Relaxed structures: Cu(001) on Ti2N(110) (anti-rutile structure)

The metal film is strained to fit the substrate, and the learned potential PET-MAD placed it. DFT then relaxed the substrate's upper half and the film's two nearest planes, with the rest of the film rigid.

The interface (64 Cu, 30 N and 60 Ti atoms), relaxed in r2SCAN+rVV10:
154
Lattice="-6.9649 -6.0371 0 6.9649 -9.0557 0 0 0 27.4466" pbc="T T F"
Ti -3.482 -9.058 5.5
Ti 3.483 -9.058 5.5
Ti -3.482 -6.04 5.5
Ti 3.483 -6.04 5.5
Ti -3.482 -3.021 5.5
N -0.001 -12.076 6.722
N -0.001 -9.058 6.722
N -0.001 -6.039 6.722
N -0.001 -3.021 6.722
N -0.001 -0.002 6.722
Ti 1.375 -13.586 6.793
Ti -1.378 -10.567 6.791
Ti 1.375 -10.567 6.793
N 3.481 -10.567 6.791
Ti -5.59 -7.548 6.793
N -3.484 -7.549 6.791
Ti -1.378 -7.548 6.791
Ti 1.375 -7.549 6.793
N 3.481 -7.549 6.791
Ti 5.587 -7.548 6.791
N -3.484 -4.53 6.791
Ti -1.378 -4.529 6.791
Ti 1.375 -4.53 6.793
N 3.481 -4.53 6.791
Ti -1.378 -1.511 6.791
Ti -3.483 -9.057 8.202
Ti 3.482 -9.057 8.202
Ti -3.483 -6.038 8.202
Ti 3.482 -6.039 8.202
Ti -3.483 -3.02 8.202
Ti -0.001 -12.075 8.864
Ti -0.001 -9.056 8.864
Ti -0.001 -6.037 8.864
Ti -0.001 -3.019 8.864
Ti -0.001 0 8.864
N 0 -13.584 10.272
Ti -2.067 -10.565 10.272
N 0 -10.565 10.272
Ti 2.067 -10.565 10.272
Ti 4.898 -10.565 10.272
N -3.483 -9.056 10.272
N 3.482 -9.056 10.272
Ti -4.898 -7.546 10.272
Ti -2.067 -7.546 10.272
N 0 -7.546 10.272
Ti 2.067 -7.546 10.272
Ti 4.898 -7.546 10.272
N -3.482 -6.037 10.272
N 3.482 -6.037 10.272
Ti -4.898 -4.528 10.272
Ti -2.067 -4.528 10.272
N 0 -4.528 10.272
Ti 2.067 -4.528 10.272
N -3.482 -3.019 10.272
N 0 -1.509 10.272
Ti 0.052 -9.053 11.611
Ti 0.021 -12.079 11.652
Ti -6.959 -6.043 11.674
Ti 0.019 -6.025 11.66
Ti 0.009 -3.014 11.688
Ti -3.592 -9.086 12.32
Ti -3.541 -6.003 12.343
Ti 3.457 -12.066 12.398
Ti 3.462 -9.066 12.399
Ti 3.43 -6.062 12.361
Ti -1.442 -10.533 13.533
Ti -1.464 -7.565 13.477
N -0.027 -9.045 13.63
N -0.018 -12.069 13.704
N -3.54 -7.567 13.693
N -0.035 -6.035 13.733
Ti 1.371 -10.545 13.791
N 6.929 -9.047 13.799
Ti 1.35 -7.556 13.781
N 3.468 -7.567 13.813
Ti 5.572 -7.553 13.781
N 3.437 -4.562 13.753
N -3.527 -4.518 13.839
Ti -1.424 -4.509 13.806
N -0.035 -3.021 13.824
Ti -1.415 -1.502 13.759
Ti 1.357 -13.588 13.864
N 3.466 -10.548 13.892
Ti -5.636 -7.539 13.854
Ti 1.333 -4.531 13.994
Ti -3.34 -9.075 15.045
Ti -3.503 -6.139 15.097
Ti 3.576 -6.048 15.16
Ti 3.512 -9.004 15.282
Ti -3.451 -3.02 15.255
Cu -0.317 -11.521 15.559
Cu -0.486 -8.913 15.554
Cu -0.698 -6.453 15.578
Cu 6.009 -9.335 16.224
Cu -0.914 -2.691 16.168
Cu 1.499 -7.266 16.363
Cu 1.406 -9.951 16.491
Cu -5.212 -8.173 16.481
Cu -5.509 -5.736 16.489
Cu 1.475 -12.445 16.642
Cu 5.403 -7.065 16.611
Cu -2.227 -4.911 16.674
Cu 0.196 -4.719 16.747
Cu -1.933 -10.365 16.781
Cu -2.2 -7.736 16.839
Cu 2.491 -4.537 16.777
Cu 4.91 -10.575 18.107
Cu -0.168 -11.321 18.224
Cu -0.457 -8.82 18.197
Cu -3.843 -6.725 18.215
Cu 0.154 -13.767 18.314
Cu 2.48 -10.938 18.347
Cu 2.056 -8.477 18.343
Cu -1.005 -6.325 18.341
Cu 4.03 -5.781 18.311
Cu -4.025 -4.311 18.263
Cu 0.45 -1.103 18.258
Cu -3.316 -9.185 18.377
Cu 4.504 -8.223 18.352
Cu 1.501 -6.028 18.422
Cu -1.436 -3.814 18.47
Cu 1.087 -3.455 18.467
Cu -1.306 -12.699 20.076
Cu 1.305 -12.321 20.076
Cu -1.742 -10.246 20.076
Cu 0.87 -9.869 20.076
Cu 3.482 -9.491 20.076
Cu 6.094 -9.114 20.076
Cu -4.789 -8.171 20.076
Cu -2.177 -7.794 20.076
Cu 0.435 -7.416 20.076
Cu 3.046 -7.039 20.076
Cu -5.224 -5.718 20.076
Cu -2.612 -5.341 20.076
Cu -0.001 -4.964 20.076
Cu 2.611 -4.586 20.076
Cu -3.048 -2.888 20.076
Cu -0.436 -2.511 20.076
Cu 0.217 -13.736 21.857
Cu -0.218 -11.284 21.857
Cu 2.394 -10.906 21.857
Cu 5.005 -10.529 21.857
Cu -3.265 -9.208 21.857
Cu -0.654 -8.831 21.857
Cu 1.958 -8.454 21.857
Cu 4.57 -8.076 21.857
Cu -3.701 -6.756 21.857
Cu -1.089 -6.378 21.857
Cu 1.523 -6.001 21.857
Cu 4.135 -5.624 21.857
Cu -4.136 -4.303 21.857
Cu -1.524 -3.926 21.857
Cu 1.088 -3.549 21.857
Cu 0.652 -1.096 21.857

The strained film alone (64 Cu atoms), relaxed in r2SCAN+rVV10:
64
Lattice="-6.9649 -6.0371 0 6.9649 -9.0557 0 0 0 27.4466" pbc="T T F"
Cu -0.258 -11.239 15.111
Cu -0.675 -8.82 15.111
Cu -1.079 -6.401 15.097
Cu -1.861 -10.284 16.613
Cu -2.298 -7.805 16.587
Cu -2.636 -5.323 16.625
Cu 0.028 -4.93 16.649
Cu -1.282 -12.726 16.691
Cu 1.264 -12.341 16.668
Cu 0.864 -9.86 16.686
Cu 6.191 -9.109 16.712
Cu -4.814 -8.193 16.663
Cu 0.457 -7.388 16.668
Cu -5.205 -5.726 16.67
Cu 2.588 -4.607 16.677
Cu -0.364 -2.499 16.686
Cu 2.429 -10.875 18.308
Cu 4.962 -10.543 18.293
Cu -3.258 -9.221 18.337
Cu 2 -8.44 18.313
Cu 4.538 -8.117 18.305
Cu -3.697 -6.747 18.338
Cu -1.106 -6.362 18.34
Cu 1.54 -6.024 18.346
Cu 4.103 -5.682 18.317
Cu -4.097 -4.248 18.299
Cu -1.551 -3.902 18.31
Cu 0.232 -13.73 18.376
Cu -0.228 -11.271 18.369
Cu -0.674 -8.82 18.353
Cu 1.088 -3.571 18.359
Cu 0.662 -1.101 18.367
Cu -1.306 -12.699 20.076
Cu 1.305 -12.321 20.076
Cu -1.742 -10.246 20.076
Cu 0.87 -9.869 20.076
Cu 3.482 -9.491 20.076
Cu 6.094 -9.114 20.076
Cu -4.789 -8.171 20.076
Cu -2.177 -7.794 20.076
Cu 0.435 -7.416 20.076
Cu 3.046 -7.039 20.076
Cu -5.224 -5.718 20.076
Cu -2.612 -5.341 20.076
Cu -0.001 -4.964 20.076
Cu 2.611 -4.586 20.076
Cu -3.048 -2.888 20.076
Cu -0.436 -2.511 20.076
Cu 0.217 -13.736 21.857
Cu -0.218 -11.284 21.857
Cu 2.394 -10.906 21.857
Cu 5.005 -10.529 21.857
Cu -3.265 -9.208 21.857
Cu -0.654 -8.831 21.857
Cu 1.958 -8.454 21.857
Cu 4.57 -8.076 21.857
Cu -3.701 -6.756 21.857
Cu -1.089 -6.378 21.857
Cu 1.523 -6.001 21.857
Cu 4.135 -5.624 21.857
Cu -4.136 -4.303 21.857
Cu -1.524 -3.926 21.857
Cu 1.088 -3.549 21.857
Cu 0.652 -1.096 21.857

The substrate's slab alone (30 N and 60 Ti atoms), relaxed in r2SCAN+rVV10:
90
Lattice="-6.9649 -6.0371 0 6.9649 -9.0557 0 0 0 27.4466" pbc="T T F"
Ti -3.482 -9.058 5.5
Ti 3.483 -9.058 5.5
Ti -3.482 -6.04 5.5
Ti 3.483 -6.04 5.5
Ti -3.482 -3.021 5.5
N -0.001 -12.076 6.722
N -0.001 -9.058 6.722
N -0.001 -6.039 6.722
N -0.001 -3.021 6.722
N -0.001 -0.002 6.722
Ti 1.375 -13.586 6.793
Ti -1.378 -10.567 6.791
Ti 1.375 -10.567 6.793
N 3.481 -10.567 6.791
Ti -5.59 -7.548 6.793
N -3.484 -7.549 6.791
Ti -1.378 -7.548 6.791
Ti 1.375 -7.549 6.793
N 3.481 -7.549 6.791
Ti 5.587 -7.548 6.791
N -3.484 -4.53 6.791
Ti -1.378 -4.529 6.791
Ti 1.375 -4.53 6.793
N 3.481 -4.53 6.791
Ti -1.378 -1.511 6.791
Ti -3.483 -9.057 8.202
Ti 3.482 -9.057 8.202
Ti -3.483 -6.038 8.202
Ti 3.482 -6.039 8.202
Ti -3.483 -3.02 8.202
Ti -0.001 -12.075 8.864
Ti -0.001 -9.056 8.864
Ti -0.001 -6.037 8.864
Ti -0.001 -3.019 8.864
Ti -0.001 0 8.864
N 0 -13.584 10.272
Ti -2.067 -10.565 10.272
N 0 -10.565 10.272
Ti 2.067 -10.565 10.272
Ti 4.898 -10.565 10.272
N -3.483 -9.056 10.272
N 3.482 -9.056 10.272
Ti -4.898 -7.546 10.272
Ti -2.067 -7.546 10.272
N 0 -7.546 10.272
Ti 2.067 -7.546 10.272
Ti 4.898 -7.546 10.272
N -3.482 -6.037 10.272
N 3.482 -6.037 10.272
Ti -4.898 -4.528 10.272
Ti -2.067 -4.528 10.272
N 0 -4.528 10.272
Ti 2.067 -4.528 10.272
N -3.482 -3.019 10.272
N 0 -1.509 10.272
Ti 0 -12.075 11.679
Ti 0 -9.056 11.679
Ti 0 -6.038 11.679
Ti 0 -3.019 11.679
Ti 0 0 11.679
Ti -3.483 -9.057 12.34
Ti 3.482 -9.057 12.34
Ti -3.483 -6.038 12.34
Ti 3.482 -6.038 12.34
Ti -3.483 -3.02 12.34
N 3.483 -10.567 13.75
N -3.482 -7.548 13.75
N 3.483 -7.548 13.75
N -3.482 -4.53 13.75
N 3.482 -4.53 13.75
Ti 1.376 -13.585 13.752
N 0 -12.076 13.821
Ti -1.377 -10.567 13.752
Ti 1.376 -10.567 13.752
N 0 -9.057 13.821
Ti -5.588 -7.548 13.752
Ti -1.377 -7.548 13.752
Ti 1.376 -7.548 13.752
Ti 5.588 -7.548 13.752
N 0 -6.039 13.821
Ti -1.377 -4.53 13.752
Ti 1.376 -4.53 13.752
N 0 -3.02 13.821
Ti -1.377 -1.511 13.752
N 0 -0.002 13.821
Ti -3.483 -9.058 15.042
Ti 3.482 -9.058 15.042
Ti -3.483 -6.04 15.042
Ti 3.482 -6.04 15.042
Ti -3.483 -3.021 15.042

The strained film alone (64 Cu atoms), relaxed in r2SCAN+rVV10:
64
Lattice="-6.9649 -6.0371 0 6.9649 -9.0557 0 0 0 27.4466" pbc="T T F"
Cu 0.202 -14.136 17.39
Cu -0.233 -11.684 17.391
Cu 2.378 -11.306 17.39
Cu -3.281 -9.608 17.39
Cu -0.669 -9.231 17.39
Cu 1.943 -8.854 17.39
Cu 4.555 -8.476 17.39
Cu -3.716 -7.156 17.39
Cu -1.104 -6.779 17.39
Cu 1.508 -6.401 17.39
Cu 4.12 -6.024 17.39
Cu -4.151 -4.703 17.39
Cu -1.539 -4.326 17.39
Cu 1.073 -3.949 17.39
Cu -1.975 -1.873 17.39
Cu 0.637 -1.496 17.39
Cu -1.322 -13.099 19.078
Cu 1.29 -12.721 19.078
Cu -1.757 -10.646 19.078
Cu 0.855 -10.269 19.078
Cu 3.467 -9.891 19.078
Cu 6.079 -9.514 19.078
Cu -4.804 -8.571 19.078
Cu -2.192 -8.193 19.078
Cu 0.42 -7.816 19.078
Cu 3.031 -7.439 19.078
Cu -5.239 -6.118 19.078
Cu -2.628 -5.741 19.078
Cu -0.016 -5.364 19.078
Cu 2.596 -4.986 19.078
Cu -3.063 -3.288 19.078
Cu -0.451 -2.911 19.078
Cu 0.203 -14.136 20.826
Cu -0.233 -11.684 20.826
Cu 2.379 -11.306 20.826
Cu -3.28 -9.608 20.826
Cu -0.668 -9.231 20.826
Cu 1.944 -8.854 20.826
Cu 4.556 -8.476 20.826
Cu -3.715 -7.156 20.826
Cu -1.103 -6.778 20.826
Cu 1.509 -6.401 20.826
Cu 4.121 -6.024 20.826
Cu -4.15 -4.703 20.826
Cu -1.539 -4.326 20.826
Cu 1.073 -3.948 20.826
Cu -1.974 -1.873 20.826
Cu 0.638 -1.496 20.826
Cu -1.321 -13.098 22.607
Cu 1.291 -12.721 22.607
Cu -1.756 -10.646 22.607
Cu 0.856 -10.269 22.607
Cu 3.468 -9.891 22.607
Cu 6.079 -9.514 22.607
Cu -4.803 -8.57 22.607
Cu -2.191 -8.193 22.607
Cu 0.42 -7.816 22.607
Cu 3.032 -7.439 22.607
Cu -5.239 -6.118 22.607
Cu -2.627 -5.741 22.607
Cu -0.015 -5.363 22.607
Cu 2.597 -4.986 22.607
Cu -3.062 -3.288 22.607
Cu -0.45 -2.911 22.607
